Relaxed structures from a DFT study of a C vacancy near the interface of SiO2 on 4H-SiC(11-20)

They can include metastable forms and reference structures, such as a clean host or a free molecule. Learned potentials proposed many of the starting structures, and made any amorphous part.

A periodic cell (C159H8O114Si212, charge +1, net moment 1 μB), relaxed in HSE06:
493
Lattice="10.6618 10.0772 0 -10.6618 10.0772 0 0.455 0.5969 26.1351" pbc="T T T"
C -2.55 12.2 0.546
C 8.115 12.204 0.535
C -4.232 9.532 0.63
C 6.43 9.529 0.599
Si -7.853 10.239 0.633
Si 2.808 10.244 0.608
C -7.827 12.165 0.6
C 2.836 12.164 0.585
Si 4.579 5.197 0.743
C -6.103 7.09 0.666
C 4.556 7.087 0.681
Si -4.31 7.633 0.675
Si 6.348 7.629 0.672
Si -2.527 10.298 0.737
Si 8.131 10.299 0.715
Si 4.581 15.282 0.727
Si 1.033 2.643 0.776
C 0.943 4.541 0.796
C -4.317 4.61 0.83
Si -0.731 5.362 0.802
C -0.601 7.231 0.758
C -9.576 9.522 0.757
C 1.096 9.521 0.764
Si 1.031 12.724 0.771
Si -4.325 12.81 0.784
Si 6.344 12.819 0.767
C 0.937 14.617 0.791
C -4.322 14.68 0.839
Si -0.737 15.439 0.802
C -0.608 17.308 0.751
Si 1.183 7.676 0.905
Si 1.18 17.756 0.901
Si -1.632 2.738 2.14
Si 5.471 10.24 2.129
Si -1.638 12.813 2.148
Si 0.133 0.177 2.227
C -3.38 7.119 2.233
C 7.267 7.117 2.236
Si -1.603 7.78 2.247
C -6.981 9.623 2.204
C 3.701 9.626 2.176
C 9.02 9.665 2.232
Si -5.206 10.233 2.171
Si 0.158 10.26 2.24
Si -6.959 12.753 2.198
Si 3.713 12.768 2.168
C 3.691 14.643 2.244
Si -1.612 17.856 2.241
C 0.125 2.061 2.267
C -1.627 4.629 2.281
C 3.691 4.568 2.264
Si -3.403 5.237 2.316
Si 1.916 5.168 2.302
Si -6.937 7.72 2.255
Si 3.72 7.725 2.263
C -1.618 9.666 2.254
C -5.197 12.122 2.27
C 0.13 12.14 2.267
C 5.47 12.124 2.252
C -1.632 14.704 2.283
Si 1.915 15.248 2.295
Si -3.41 15.309 2.323
C 1.993 7.04 2.39
C 1.989 17.116 2.382
C -4.297 9.621 3.732
C 6.364 9.623 3.696
Si 2.871 10.315 3.691
C -7.866 12.14 3.747
C -2.527 12.173 3.728
C 2.803 12.172 3.727
C 8.138 12.173 3.719
Si 1.014 2.68 3.799
C -4.308 4.583 3.816
C 1.02 4.563 3.827
Si -0.745 5.219 3.816
Si 4.572 5.213 3.809
C -6.044 7.104 3.78
C -0.732 7.125 3.795
C 4.593 7.159 3.827
Si -4.276 7.738 3.772
Si 1.05 7.723 3.835
Si 6.383 7.741 3.778
C -9.633 9.613 3.768
C 1.103 9.617 3.805
Si -7.858 10.247 3.753
Si -2.527 10.279 3.77
Si 8.141 10.284 3.755
Si -4.312 12.767 3.791
Si 1.009 12.771 3.795
Si 6.362 12.778 3.767
C 1.019 14.646 3.824
C -4.318 14.666 3.826
Si -0.75 15.297 3.814
Si 4.582 15.285 3.785
C -0.745 17.197 3.789
Si 1.039 17.801 3.829
Si 5.47 10.302 5.197
Si 0.132 0.169 5.309
C 0.126 2.059 5.327
Si -1.644 2.697 5.291
C -1.642 4.583 5.334
C 3.685 4.574 5.332
Si -3.416 5.212 5.34
C -3.403 7.107 5.314
C 7.253 7.108 5.315
Si -6.96 7.726 5.311
Si -1.634 7.735 5.324
C -6.971 9.614 5.294
C -1.635 9.626 5.303
C 9.007 9.626 5.295
Si -5.195 10.245 5.288
Si 0.143 10.249 5.315
C -5.198 12.139 5.32
C 0.131 12.133 5.322
C 5.467 12.162 5.302
Si -6.977 12.755 5.298
Si -1.646 12.772 5.296
Si 3.689 12.771 5.284
C -1.641 14.658 5.335
C 3.688 14.652 5.32
Si -3.417 15.287 5.345
Si 1.915 15.283 5.343
Si -1.635 17.811 5.319
Si 1.908 5.184 5.352
C 1.9 7.088 5.37
Si 3.658 7.668 5.402
C 1.925 17.176 5.351
C -6.075 7.099 6.842
Si -4.301 7.727 6.846
Si 6.356 7.724 6.841
C -9.646 9.613 6.847
C -4.307 9.615 6.83
C 6.285 9.616 6.784
Si -7.866 10.241 6.837
Si -2.532 10.249 6.843
Si 8.106 10.254 6.819
C -7.87 12.136 6.835
C -2.534 12.142 6.837
C 2.81 12.077 6.803
C 8.119 12.142 6.83
Si 1.014 2.679 6.867
C -4.309 4.577 6.866
C 1.018 4.569 6.88
Si -0.757 5.203 6.869
Si 4.58 5.182 6.872
C -0.757 7.098 6.862
C 4.59 7.083 6.88
Si 1.009 7.707 6.892
C 1.002 9.594 6.858
Si 2.764 10.17 6.902
Si 1.019 12.744 6.857
Si -4.312 12.758 6.858
Si 6.351 12.77 6.857
C -4.307 14.649 6.87
C 1.031 14.635 6.87
Si -0.748 15.28 6.864
Si 4.579 15.283 6.856
C -0.745 17.178 6.852
Si 1.03 17.802 6.87
C 0.119 2.06 8.403
Si -1.654 2.684 8.384
C -1.646 4.571 8.392
C 3.687 4.565 8.399
Si -3.418 5.206 8.399
Si 1.912 5.195 8.414
C -3.415 7.1 8.381
C 1.916 7.093 8.409
C 7.246 7.105 8.374
Si -6.968 7.72 8.374
Si -1.644 7.724 8.395
Si 3.692 7.702 8.408
C -6.98 9.609 8.373
C -1.653 9.613 8.382
C 3.688 9.589 8.399
C 8.991 9.615 8.361
Si -5.204 10.241 8.376
Si 0.117 10.246 8.407
Si 5.453 10.243 8.37
Si 10.779 10.245 8.382
C -5.205 12.136 8.392
C 0.128 12.135 8.4
C 5.459 12.132 8.385
Si 3.685 12.742 8.368
Si -6.984 12.752 8.379
Si -1.651 12.764 8.384
C 3.686 14.633 8.38
C -1.641 14.652 8.39
Si -3.416 15.283 8.399
Si 1.915 15.276 8.403
C 1.919 17.172 8.396
Si -1.64 17.802 8.383
C -4.306 4.569 9.929
C 1.024 4.569 9.945
Si -0.75 5.202 9.924
Si 4.584 5.192 9.936
C -6.074 7.088 9.894
C -0.743 7.098 9.921
C 4.592 7.085 9.914
Si -4.301 7.722 9.914
Si 1.026 7.72 9.942
Si 6.364 7.721 9.915
C -9.66 9.616 9.92
C -4.321 9.612 9.913
C 1.008 9.614 9.934
C 6.339 9.611 9.902
Si -7.878 10.236 9.912
Si -2.546 10.243 9.919
Si 2.779 10.238 9.934
Si 8.115 10.243 9.91
C -7.881 12.128 9.901
C -2.544 12.138 9.919
C 2.784 12.126 9.893
C 8.114 12.136 9.917
Si -4.32 12.759 9.936
Si 1.01 12.763 9.949
Si 6.341 12.76 9.935
C -4.302 14.649 9.932
C 1.027 14.648 9.938
Si -0.747 15.283 9.921
Si 4.58 15.271 9.922
C -0.743 17.178 9.913
Si 1.029 17.801 9.928
Si 1.008 2.681 9.951
C -3.385 7.099 11.437
C 7.278 7.1 11.437
Si -6.962 7.706 11.424
Si 3.701 7.705 11.438
C -6.99 9.597 11.446
C -1.66 9.617 11.449
C 9 9.618 11.44
Si -5.226 10.247 11.449
Si 5.437 10.247 11.447
Si -6.999 12.75 11.433
Si 3.664 12.753 11.429
C -1.63 14.652 11.449
C 0.105 2.075 11.506
Si -1.665 2.686 11.459
C -1.633 4.573 11.451
C 3.692 4.554 11.462
Si -3.409 5.203 11.462
Si 1.926 5.202 11.48
C 1.927 7.097 11.462
Si -1.616 7.73 11.459
C 3.674 9.596 11.455
Si 0.112 10.254 11.477
C -5.222 12.139 11.474
C 5.439 12.138 11.47
C 0.107 12.153 11.505
Si -1.664 12.765 11.459
C 3.692 14.633 11.453
Si -3.407 15.28 11.464
Si 1.926 15.283 11.474
C 1.926 17.176 11.453
Si -1.614 17.808 11.453
Si 0.114 20.33 11.466
C -6.015 7.031 12.89
C 4.648 7.03 12.9
Si -4.283 7.736 12.948
Si 6.381 7.735 12.949
C -7.934 12.106 12.907
C 2.729 12.107 12.902
C -4.288 4.566 13.01
C 1.076 4.617 13.046
Si -0.716 5.226 12.965
Si 4.594 5.152 13.006
C -0.711 7.109 12.996
Si 1.07 7.739 13.013
C -4.363 9.626 12.978
C 0.994 9.616 13.004
C 6.299 9.626 12.974
Si -7.903 10.227 12.982
Si -2.585 10.223 12.982
Si 2.759 10.229 12.989
Si 8.078 10.223 12.975
C -2.582 12.121 12.987
C 8.078 12.12 12.985
Si -4.337 12.76 13.032
Si 6.325 12.76 13.029
C -4.287 14.643 13.013
C 1.077 14.695 13.041
Si 4.594 15.231 12.999
Si -0.715 15.305 12.963
C -0.71 17.187 12.992
Si 1.071 17.817 13.005
C 0.993 19.693 12.997
Si 1.011 2.718 13.059
Si 1.012 12.798 13.057
Si -1.69 2.728 14.434
Si -6.806 7.681 14.389
Si 3.857 7.681 14.397
Si -7.098 12.668 14.429
Si 3.564 12.67 14.424
Si -1.688 12.807 14.434
C -1.632 4.608 14.468
Si -3.382 5.299 14.488
C -3.405 7.159 14.493
C 2.074 7.206 14.53
C 7.259 7.159 14.493
Si -1.646 7.698 14.519
C -6.953 9.522 14.476
C 3.71 9.523 14.481
C -1.68 9.555 14.459
C 8.982 9.555 14.452
Si 0.028 10.216 14.505
Si 10.691 10.215 14.499
C -1.629 14.687 14.467
Si -3.38 15.377 14.49
C 2.074 17.283 14.523
Si -1.644 17.776 14.515
C 0.054 2.035 14.584
C 3.72 4.493 14.585
Si 1.989 5.325 14.594
Si -5.224 10.22 14.568
Si 5.44 10.221 14.566
C -5.31 12.117 14.557
C 0.056 12.114 14.584
C 5.351 12.117 14.553
C 3.72 14.572 14.578
Si 1.99 15.403 14.589
H -2.174 9.931 15.362
H 8.489 9.932 15.355
H -7.791 12.155 15.627
H 2.869 12.156 15.619
O -5.906 7.267 15.723
O 4.758 7.27 15.729
O -4.237 5.006 15.846
O 0.955 5.059 15.817
O -0.967 6.92 15.839
O -7.61 9.479 15.781
O -4.467 9.467 15.818
O 3.054 9.48 15.787
O 6.199 9.469 15.815
O 5.468 12.766 15.848
O -4.236 15.084 15.847
O 0.958 15.137 15.812
O -0.963 16.999 15.835
O 0.555 19.538 15.845
Si -0.651 5.313 15.903
O 0.557 9.463 15.852
O -5.19 12.765 15.851
Si -0.647 15.393 15.9
O 0.33 2.435 15.969
Si -4.372 7.823 15.966
Si 6.293 7.825 15.966
Si 1.782 8.411 15.958
O -2.206 12.418 15.956
O 8.453 12.415 15.955
O 0.333 12.515 15.968
Si -5.675 14.352 15.983
Si 4.984 14.353 15.979
Si 1.781 18.486 15.951
Si -0.977 2.809 16.93
Si -0.974 12.89 16.929
O -1.065 4.426 17.203
O -1.061 14.507 17.202
O 1.663 17.7 17.344
O 4.362 4.593 17.422
O -3.728 7.502 17.423
O 6.935 7.503 17.423
O 1.663 7.626 17.351
O 4.356 14.671 17.416
O -0.969 2.08 18.333
O -0.965 12.16 18.331
Si -3.506 8.129 18.915
Si 7.156 8.127 18.916
Si 1.719 17.887 18.945
Si 1.717 7.809 18.953
O -2.066 8.878 18.981
O 8.595 8.879 18.979
Si -6.116 14.365 18.989
Si 4.546 14.363 18.983
O -4.816 9.054 19.146
O -7.371 8.062 19.226
O 3.288 8.059 19.238
O 5.844 9.048 19.154
O 0.611 8.927 19.347
O -6.661 12.903 19.307
O 4 12.9 19.298
O 0.612 19.004 19.337
O -4.557 14.423 19.376
O 6.107 14.418 19.364
O 3.724 10.448 19.634
O -6.936 10.451 19.635
O 1.385 6.491 19.84
O 1.39 16.569 19.834
Si -1.341 2.13 19.901
O 3.725 5.338 19.871
Si -6.261 9.035 19.862
Si 4.399 9.033 19.869
Si -1.341 12.211 19.898
O 3.729 15.413 19.869
Si -0.839 9.225 20.002
Si -0.837 19.299 19.997
O -3.47 7.09 20.143
O 7.196 7.084 20.14
O -2.888 12.565 20.125
O 7.773 12.562 20.131
O 1.722 2 20.275
Si -7.35 11.834 20.267
Si 3.309 11.834 20.259
O 1.72 12.079 20.269
O -0.988 10.757 20.45
O 9.674 10.752 20.451
Si -3.782 13.791 20.648
Si 6.879 13.794 20.642
O -0.485 3.212 20.733
O -0.486 13.294 20.729
Si 2.458 5.721 20.787
Si 2.461 15.799 20.783
Si 0.996 2.996 21.315
O -2.923 4.885 21.33
Si 0.995 13.076 21.31
O -2.921 14.959 21.337
O 1.745 4.419 21.403
O -0.933 8.44 21.403
O -6.07 8.66 21.42
O 4.588 8.662 21.429
O 1.748 14.497 21.398
O -0.926 18.506 21.393
Si -3.484 6.369 21.588
Si -3.483 16.444 21.587
O -6.924 11.874 21.822
O 3.734 11.876 21.814
O -4.827 13.318 21.762
O 5.827 13.329 21.753
O 3.023 6.618 22.017
O 3.025 16.696 22.012
O -4.997 6.382 22.173
O 5.663 6.378 22.166
Si -6.253 7.379 22.386
Si 4.409 7.375 22.389
O -2.545 7.023 22.73
Si -5.643 12.3 22.684
Si 5.018 12.303 22.672
O -2.549 17.103 22.728
O 1.019 2.329 22.8
Si -1.666 8.371 22.829
O 1.015 12.409 22.796
Si -1.662 18.446 22.819
O -4.747 11.02 23.027
O 5.921 11.025 23.004
O 8.011 9.597 23.145
O -2.661 9.59 23.168
O -6.265 7.896 23.915
O 4.404 7.88 23.923
Si 7.213 10.756 23.931
O -0.524 8.291 23.984
Si -3.454 10.753 23.953
O -2.561 12.108 23.966
O 8.099 12.115 23.957
O -6.111 13.005 24.05
O 4.548 12.999 24.042
O -0.524 18.363 23.976
O -0.605 3.791 24.078
O -0.611 13.865 24.084
Si 0.873 3.15 24.179
Si 0.867 13.227 24.175
O 2.236 4.035 24.37
O 2.231 14.113 24.363
O -3.054 4.57 24.463
O -3.062 14.638 24.47
Si -1.999 3.317 24.766
Si -2.004 13.388 24.776
Si 3.652 3.677 25.139
Si 3.65 13.759 25.125
Si 3.966 8.348 25.39
Si -6.698 8.357 25.386
Si -0.351 8.983 25.423
O -4.161 10.489 25.418
O 6.498 10.476 25.388
Si -0.349 19.061 25.413
Si -2.88 5.804 25.525
O -3.202 7.423 25.488
O 7.449 7.413 25.488
O -6.783 9.993 25.498
O 3.88 9.986 25.486
O 9.166 10.121 25.538
O 4.328 15.18 25.549
Si -2.889 15.872 25.531
O 0.777 2.46 25.646
O 4.324 5.102 25.565
O 0.976 9.957 25.564
O -1.499 10.117 25.557
O 0.779 12.534 25.644
O 0.979 20.032 25.55
O -1.273 5.66 25.705
O 2.481 7.746 25.728
H 6.026 12.975 25.741
O -1.283 15.732 25.708
O 2.48 17.826 25.724
H -4.641 12.972 25.754
H 1.923 5.535 26.06
H 1.914 15.615 26.054

A periodic cell (C159H8O114Si212), relaxed in HSE06:
493
Lattice="10.6618 10.0772 0 -10.6618 10.0772 0 0.455 0.5969 26.1351" pbc="T T T"
C -2.543 12.207 0.549
C 8.126 12.214 0.528
C -4.22 9.541 0.639
C 6.447 9.537 0.58
Si -7.844 10.248 0.635
Si 2.823 10.251 0.603
C -7.818 12.175 0.605
C 2.841 12.176 0.574
C -6.094 7.102 0.663
C 4.561 7.098 0.692
Si -4.299 7.644 0.678
Si 6.353 7.638 0.675
Si -2.51 10.304 0.748
Si 8.145 10.307 0.706
Si 4.589 15.293 0.723
C -0.605 17.314 0.749
Si 1.041 2.653 0.781
C 0.951 4.549 0.8
C -4.308 4.621 0.824
Si 4.582 5.21 0.756
Si -0.721 5.372 0.806
C -0.591 7.239 0.762
C -9.563 9.527 0.755
C 1.111 9.528 0.769
Si 1.038 12.728 0.774
Si -4.32 12.816 0.791
Si 6.353 12.83 0.762
C 0.94 14.623 0.791
C -4.319 14.686 0.845
Si -0.734 15.444 0.806
Si 1.195 7.685 0.917
Si 1.185 17.762 0.902
Si -1.624 2.746 2.139
C 3.719 9.645 2.143
Si 5.488 10.245 2.104
Si 0.142 0.181 2.223
C -3.371 7.129 2.233
C 7.264 7.124 2.241
C -6.974 9.629 2.205
C 9.033 9.672 2.22
Si -5.199 10.241 2.178
C 5.479 12.134 2.24
Si -6.952 12.767 2.208
Si -1.63 12.817 2.153
Si 3.718 12.781 2.161
C 3.699 14.657 2.235
Si -1.613 17.863 2.242
C 0.132 2.065 2.265
C -1.62 4.638 2.281
C 3.697 4.584 2.279
Si -3.395 5.248 2.315
Si 1.922 5.179 2.312
Si -6.932 7.726 2.256
Si -1.591 7.788 2.255
Si 3.727 7.751 2.284
C -1.595 9.674 2.263
Si 0.197 10.262 2.265
C -5.192 12.129 2.275
C 0.138 12.143 2.268
C -1.631 14.709 2.285
Si -3.41 15.318 2.331
Si 1.92 15.252 2.295
C 2 7.049 2.4
C 1.993 17.121 2.382
C -4.29 9.625 3.734
C 6.388 9.639 3.664
Si 3.01 10.341 3.732
Si 8.143 10.289 3.74
C -7.863 12.143 3.749
C -2.525 12.178 3.729
C 2.813 12.201 3.706
C 8.146 12.179 3.71
Si 1.017 2.683 3.801
C -4.302 4.594 3.808
C 1.022 4.562 3.831
Si -0.738 5.226 3.82
Si 4.563 5.254 3.835
C -6.041 7.109 3.78
C -0.722 7.133 3.8
Si -4.272 7.741 3.773
Si 6.37 7.764 3.785
C -9.63 9.616 3.767
C 1.168 9.627 3.828
Si -7.855 10.251 3.754
Si -2.517 10.282 3.774
Si -4.312 12.778 3.796
Si 1.024 12.771 3.791
Si 6.37 12.789 3.76
C -4.325 14.679 3.832
C 1.021 14.65 3.823
Si -0.746 15.299 3.816
Si 4.585 15.288 3.783
C -0.744 17.2 3.788
Si 1.039 17.803 3.829
C 4.569 7.211 3.876
Si 1.07 7.733 3.856
Si 5.369 10.327 5.093
Si 0.127 0.168 5.307
C 0.126 2.057 5.326
Si -1.645 2.696 5.287
C -1.642 4.582 5.333
C 3.682 4.573 5.342
Si -3.416 5.213 5.338
C -3.402 7.108 5.314
C 7.249 7.112 5.317
Si -6.959 7.724 5.311
Si -1.631 7.735 5.327
C -6.969 9.614 5.295
C -1.626 9.626 5.305
C 9.003 9.627 5.287
Si -5.192 10.246 5.288
Si 0.167 10.239 5.322
C -5.197 12.139 5.321
C 0.137 12.128 5.317
C 5.481 12.188 5.283
Si -6.976 12.76 5.302
Si -1.637 12.77 5.296
Si 3.695 12.767 5.273
C -1.641 14.657 5.336
C 3.689 14.656 5.318
Si -3.418 15.292 5.348
Si 1.917 15.28 5.342
Si -1.641 17.812 5.318
Si 1.905 5.186 5.362
C 1.881 7.065 5.391
C 1.925 17.176 5.351
Si 3.596 7.787 5.511
C 6.236 9.62 6.74
C -6.076 7.095 6.842
Si -4.302 7.723 6.846
Si 6.331 7.729 6.835
C -9.649 9.609 6.845
C -4.306 9.612 6.831
Si -7.868 10.238 6.835
Si -2.526 10.244 6.844
Si 8.069 10.248 6.797
C 2.825 12.015 6.775
C -7.871 12.131 6.836
C -2.532 12.137 6.837
C 8.116 12.138 6.823
Si 1.04 12.713 6.849
Si 6.347 12.764 6.842
C -0.746 17.172 6.85
Si 1.011 2.674 6.868
C -4.31 4.575 6.864
C 1.013 4.558 6.887
Si -0.762 5.195 6.872
Si 4.576 5.183 6.88
C -0.774 7.085 6.872
C 4.583 7.06 6.907
Si 0.989 7.694 6.9
C 0.978 9.576 6.882
Si 2.794 10.017 6.85
Si -4.31 12.756 6.859
C -4.308 14.643 6.872
C 1.036 14.618 6.867
Si -0.743 15.271 6.863
Si 4.578 15.277 6.852
Si 1.027 17.797 6.868
C 8.973 9.609 8.347
Si 5.434 10.228 8.35
Si 3.678 12.707 8.343
C 0.114 2.051 8.403
Si -1.661 2.674 8.379
C -1.651 4.561 8.395
C 3.683 4.553 8.407
Si -3.423 5.199 8.396
Si 1.908 5.187 8.417
C -3.422 7.093 8.385
C 1.91 7.082 8.419
C 7.238 7.103 8.371
Si -6.972 7.713 8.372
Si -1.653 7.717 8.399
Si 3.693 7.688 8.429
C -6.983 9.602 8.372
C -1.661 9.606 8.39
C 3.679 9.569 8.432
Si -5.206 10.235 8.374
Si 0.115 10.233 8.409
Si 10.765 10.237 8.374
C -5.207 12.129 8.392
C 0.129 12.124 8.398
C 5.457 12.12 8.375
Si -6.987 12.746 8.38
Si -1.647 12.757 8.382
C -1.643 14.646 8.389
C 3.682 14.613 8.372
Si -3.42 15.28 8.395
Si 1.915 15.262 8.398
C 1.916 17.163 8.394
Si -1.65 17.797 8.376
Si 1.002 2.672 9.949
C -4.311 4.559 9.928
Si -0.755 5.192 9.924
Si 4.58 5.181 9.941
C -6.081 7.076 9.893
C -0.75 7.088 9.926
C 4.59 7.068 9.934
Si -4.308 7.712 9.913
Si 1.021 7.712 9.946
Si 6.358 7.714 9.913
C -9.668 9.607 9.915
C -4.328 9.603 9.916
C 1 9.603 9.944
C 6.331 9.603 9.894
Si -7.885 10.227 9.908
Si -2.552 10.235 9.92
Si 2.775 10.223 9.934
Si 8.105 10.233 9.9
C -7.886 12.118 9.903
C -2.546 12.13 9.919
C 2.78 12.114 9.888
C 8.108 12.126 9.915
Si 6.334 12.747 9.925
Si -4.322 12.752 9.935
Si 1.009 12.751 9.943
C -4.304 14.64 9.933
C 1.023 14.639 9.937
Si -0.75 15.275 9.917
Si 4.574 15.255 9.914
C -0.749 17.171 9.91
Si 1.023 17.792 9.922
C 1.019 4.559 9.95
C -3.392 7.09 11.439
C 7.274 7.092 11.438
Si -6.968 7.696 11.42
Si 3.696 7.696 11.447
C -6.997 9.587 11.445
C 8.994 9.609 11.435
Si -5.233 10.238 11.448
Si 5.429 10.236 11.439
Si -7.004 12.74 11.434
Si 3.659 12.741 11.42
C -1.634 14.644 11.449
Si -1.619 17.8 11.449
C 0.099 2.065 11.507
Si -1.671 2.676 11.454
C 3.687 4.543 11.468
C -1.639 4.564 11.452
Si -3.416 5.192 11.458
Si 1.921 5.193 11.482
C 1.922 7.087 11.47
Si -1.622 7.721 11.46
C -1.667 9.608 11.454
C 3.667 9.587 11.466
Si 0.108 10.244 11.478
C -5.226 12.13 11.475
C 0.103 12.144 11.505
C 5.434 12.128 11.466
Si -1.666 12.756 11.457
C 3.687 14.623 11.451
Si -3.411 15.272 11.462
Si 1.922 15.273 11.469
C 1.92 17.167 11.451
Si 0.107 20.321 11.461
C -6.021 7.021 12.89
C 4.644 7.02 12.91
Si -4.289 7.727 12.947
Si 6.376 7.726 12.948
C -7.939 12.096 12.909
C 2.724 12.098 12.9
Si 4.589 5.143 13.008
Si -0.722 5.217 12.965
C -0.717 7.1 13
Si 1.065 7.731 13.016
C -4.37 9.617 12.979
C 0.988 9.607 13.01
C 6.294 9.617 12.972
Si -7.908 10.217 12.979
Si -2.59 10.215 12.982
Si 2.755 10.219 12.993
Si 8.072 10.214 12.969
C -2.587 12.113 12.988
C 8.072 12.11 12.984
Si -4.341 12.751 13.031
Si 6.319 12.75 13.023
C -4.291 14.635 13.014
C 6.368 14.634 13.01
C 1.073 14.687 13.04
Si 4.588 15.222 12.993
Si -0.719 15.297 12.96
C -0.715 17.179 12.99
Si 1.066 17.808 13.001
C 0.987 19.684 12.995
Si 1.005 2.709 13.057
C 1.071 4.607 13.05
Si 1.007 12.789 13.053
Si -1.697 2.718 14.433
Si -6.81 7.671 14.387
Si 3.853 7.673 14.403
C 8.977 9.546 14.448
Si -7.103 12.659 14.43
Si 3.56 12.662 14.419
Si -1.692 12.799 14.433
C -1.638 4.598 14.47
Si -3.388 5.29 14.486
C -3.411 7.151 14.494
C 2.069 7.197 14.537
C 7.255 7.152 14.495
Si -1.652 7.69 14.52
C -6.958 9.513 14.474
C -1.686 9.547 14.462
C 3.704 9.516 14.487
Si 0.023 10.208 14.507
Si 10.685 10.206 14.495
C -1.633 14.679 14.466
Si -3.384 15.369 14.489
C 2.069 17.275 14.521
Si -1.648 17.768 14.512
C 0.048 2.026 14.584
C 3.715 4.484 14.589
Si 1.983 5.316 14.597
Si -5.229 10.211 14.566
Si 5.435 10.213 14.563
C -5.315 12.109 14.557
C 0.052 12.106 14.584
C 5.346 12.109 14.55
C 3.715 14.564 14.576
Si 1.985 15.394 14.585
H 8.482 9.923 15.35
H -2.179 9.922 15.366
H -7.793 12.145 15.629
H 2.867 12.15 15.617
O -5.911 7.261 15.724
O 4.755 7.265 15.738
O -4.242 5 15.847
O 0.949 5.051 15.821
O -0.975 6.912 15.842
O -7.616 9.471 15.78
O -4.474 9.46 15.819
O 3.051 9.471 15.796
O 6.197 9.463 15.813
O 5.467 12.76 15.845
O -4.239 15.075 15.849
O 0.954 15.13 15.812
O -0.967 16.993 15.834
O 0.549 19.529 15.844
Si -0.657 5.305 15.902
O 0.552 9.457 15.856
O -5.193 12.756 15.853
Si -0.651 15.386 15.897
Si 1.775 18.478 15.946
O 0.325 2.426 15.969
Si -4.377 7.816 15.965
Si 6.291 7.82 15.966
Si 1.776 8.404 15.961
O -2.21 12.413 15.957
O 8.449 12.405 15.957
O 0.329 12.509 15.968
Si -5.678 14.343 15.983
Si 4.98 14.346 15.974
Si -0.981 2.802 16.928
Si -0.977 12.886 16.927
O -1.071 4.418 17.204
O -1.063 14.503 17.202
O 1.66 17.695 17.343
O 4.362 4.585 17.425
O -3.731 7.5 17.424
O 6.936 7.503 17.424
O 1.658 7.623 17.358
O 4.353 14.666 17.413
O -0.969 2.077 18.335
O -0.967 12.158 18.331
Si -3.505 8.131 18.913
Si 7.159 8.126 18.915
Si 1.721 17.892 18.941
Si 1.715 7.814 18.957
O -2.064 8.88 18.982
O 8.597 8.881 18.979
Si -6.113 14.37 18.993
Si 4.549 14.369 18.979
O -4.813 9.059 19.144
O -7.37 8.073 19.219
O 3.286 8.069 19.242
O 5.847 9.045 19.158
O 0.61 8.934 19.35
O -6.656 12.911 19.324
O 3.998 12.91 19.305
O 0.614 19.011 19.331
O -4.554 14.432 19.381
O 6.112 14.423 19.355
O -6.929 10.459 19.638
O 3.738 10.457 19.636
O 1.385 6.499 19.849
O 1.396 16.577 19.835
Si -1.339 2.132 19.902
O 3.725 5.349 19.866
Si -6.258 9.04 19.86
Si 4.402 9.036 19.875
Si -1.339 12.216 19.898
O 3.738 15.427 19.862
Si -0.84 9.229 20.006
Si -0.834 19.301 19.995
O -3.471 7.096 20.145
O 7.204 7.082 20.139
O -2.886 12.573 20.126
O 7.777 12.57 20.132
O 1.729 1.998 20.283
Si -7.343 11.837 20.279
Si 3.314 11.838 20.265
O 1.724 12.075 20.272
O -0.991 10.761 20.453
O 9.674 10.753 20.453
Si 6.881 13.803 20.637
O -0.479 3.212 20.732
O -0.479 13.299 20.723
Si -3.78 13.797 20.652
Si 2.462 5.726 20.79
Si 2.469 15.804 20.78
Si 1.001 2.998 21.32
O -2.92 4.893 21.326
Si 1 13.079 21.309
O -2.918 14.963 21.343
O 1.752 4.421 21.399
O -0.929 8.446 21.407
O -6.067 8.662 21.416
O 4.588 8.665 21.435
O 1.758 14.499 21.386
O -0.914 18.504 21.389
Si -3.479 6.377 21.592
Si -3.479 16.45 21.589
O 5.821 13.345 21.742
O -6.917 11.871 21.833
O 3.739 11.88 21.819
O -4.827 13.321 21.761
O 3.028 6.62 22.02
O 3.031 16.699 22.011
O -4.992 6.388 22.176
O 5.667 6.383 22.164
Si -6.249 7.385 22.389
Si 4.412 7.378 22.398
O -2.539 7.031 22.73
Si -5.636 12.305 22.695
Si 5.025 12.315 22.671
O -2.545 17.115 22.725
O 1.027 2.335 22.805
Si -1.66 8.379 22.837
O 1.017 12.419 22.796
Si -1.651 18.454 22.816
O -4.736 11.029 23.037
O 5.94 11.043 22.988
O 8.028 9.614 23.124
O -2.656 9.598 23.169
O -6.263 7.909 23.913
O 4.409 7.876 23.931
Si 7.231 10.77 23.919
O 8.113 12.132 23.945
O -0.517 8.301 23.988
Si -3.441 10.763 23.964
O -2.55 12.118 23.966
O 4.556 13.013 24.037
O -0.514 18.37 23.972
O -0.592 3.804 24.076
O -6.102 13.019 24.054
O -0.606 13.877 24.08
Si 0.883 3.16 24.183
Si 0.873 13.24 24.176
O 2.248 4.043 24.369
O 2.239 14.125 24.352
O -3.039 4.585 24.456
O -3.058 14.645 24.473
Si -1.988 3.33 24.766
Si -1.996 13.399 24.783
Si 3.661 3.688 25.148
Si 3.655 13.77 25.123
Si -6.69 8.368 25.389
Si 3.971 8.356 25.398
Si -0.343 8.992 25.432
O -4.148 10.502 25.426
O 6.513 10.477 25.367
Si -0.34 19.069 25.411
Si -2.869 5.816 25.526
O -3.191 7.436 25.487
O 7.451 7.417 25.488
O -6.773 10.005 25.496
O 3.879 9.994 25.464
O 9.181 10.137 25.521
O 4.336 15.193 25.542
Si -2.887 15.877 25.54
O 0.99 20.038 25.547
O 0.788 2.469 25.648
O 4.331 5.113 25.574
O 0.976 9.973 25.573
O -1.498 10.121 25.559
O 0.783 12.547 25.64
O -1.263 5.671 25.705
O 2.486 7.753 25.734
H 6.042 12.99 25.728
O -1.28 15.735 25.71
O 2.488 17.834 25.723
H -4.635 12.978 25.759
H 1.933 5.546 26.067
H 1.916 15.621 26.054
